Relaxed structures from a DFT study of a vacancy of Ni in NiSi (Pnma)

They can include metastable forms and reference structures, such as a clean host or a free molecule. Learned potentials proposed many of the starting structures, and made any amorphous part.

A periodic cell (Ni47Si48), relaxed in PBEsol:
95
Lattice="0 0 -11.022 0 -10.0772 -5.511 -10.1986 0 -5.511" pbc="T T T"
Ni -10.152 -9.237 -21.014
Si -9.284 -9.244 -18.81
Si -9.262 -5.869 -18.809
Ni -7.692 -7.558 -18.259
Ni -5.152 -7.535 -17.562
Si -6.718 -9.254 -17.044
Si -6.744 -5.866 -17.009
Si -8.551 -7.553 -16.057
Si -3.475 -7.537 -16.05
Si -8.555 -4.194 -16.056
Si -8.555 -0.843 -16.056
Ni -10.142 -9.229 -15.505
Ni -5.051 -9.231 -15.513
Ni -10.152 -5.877 -15.503
Ni -5.058 -5.815 -15.482
Ni -10.158 -2.518 -15.497
Ni -7.587 -9.237 -14.824
Ni -2.507 -9.23 -14.824
Ni -7.596 -5.872 -14.806
Ni -2.5 -5.877 -14.8
Ni -7.626 -2.519 -14.814
Si -0.907 -7.558 -14.254
Si -6.005 -7.539 -14.269
Si -5.998 -4.084 -14.317
Si -5.998 -0.953 -14.317
Si -4.206 -2.519 -13.43
Si -9.262 -9.245 -13.298
Si -4.187 -9.226 -13.32
Si -9.284 -5.87 -13.299
Si -4.191 -5.88 -13.28
Si -9.307 -2.518 -13.287
Ni -7.687 -4.182 -12.762
Ni -2.599 -4.188 -12.757
Ni -7.686 -0.854 -12.763
Ni -2.599 -0.849 -12.757
Ni -7.692 -7.556 -12.748
Ni -2.595 -7.564 -12.744
Ni -5.152 -7.58 -12.051
Ni -0.044 -7.557 -12.057
Ni -5.141 -4.166 -12.075
Ni -0.042 -4.202 -12.052
Ni -5.14 -0.871 -12.076
Si -6.745 -9.248 -11.497
Si -1.653 -9.242 -11.484
Si -6.718 -5.86 -11.533
Si -1.638 -5.875 -11.512
Si -6.74 -2.518 -11.488
Si -1.639 -2.518 -11.503
Si -8.556 -4.197 -10.552
Si -3.464 -4.194 -10.559
Si -8.556 -0.84 -10.552
Si -3.464 -0.843 -10.559
Si -8.551 -7.561 -10.546
Si -3.475 -7.577 -10.54
Ni -5.058 -9.299 -9.971
Ni -10.142 -5.884 -9.994
Ni -5.051 -5.883 -10.002
Ni -10.144 -2.518 -9.986
Ni -5.046 -2.519 -9.981
Ni -7.596 -9.242 -9.295
Ni -2.5 -9.236 -9.289
Ni -7.587 -5.877 -9.314
Ni -2.507 -5.884 -9.313
Ni -7.595 -2.519 -9.296
Ni -2.511 -2.518 -9.293
Si -6.005 -7.576 -8.758
Si -0.908 -7.556 -8.743
Si -6.005 -4.203 -8.75
Si -0.929 -4.203 -8.743
Si -6.005 -0.834 -8.75
Si -0.929 -0.834 -8.743
Si -4.191 -9.234 -7.769
Si -4.187 -5.888 -7.809
Si -9.275 -2.518 -7.776
Si -4.201 -2.518 -7.762
Ni -2.596 -7.55 -7.233
Ni -7.672 -4.157 -7.216
Ni -2.612 -4.196 -7.222
Ni -7.672 -0.88 -7.216
Ni -2.613 -0.841 -7.222
Ni -5.141 -4.227 -6.552
Ni -5.141 -0.809 -6.552
Ni -0.044 -7.557 -6.545
Ni -0.06 -4.202 -6.537
Ni -0.06 -0.835 -6.537
Si -1.638 -9.239 -6.001
Si -1.653 -5.871 -5.973
Si -1.648 -2.518 -5.981
Si -6.589 -2.518 -5.871
Si -3.502 -4.156 -4.985
Si -3.502 -0.881 -4.985
Ni -2.463 -2.518 -3.794
Si -0.892 -4.207 -3.23
Si -0.892 -0.83 -3.229
Ni -0.042 -0.835 -1.03
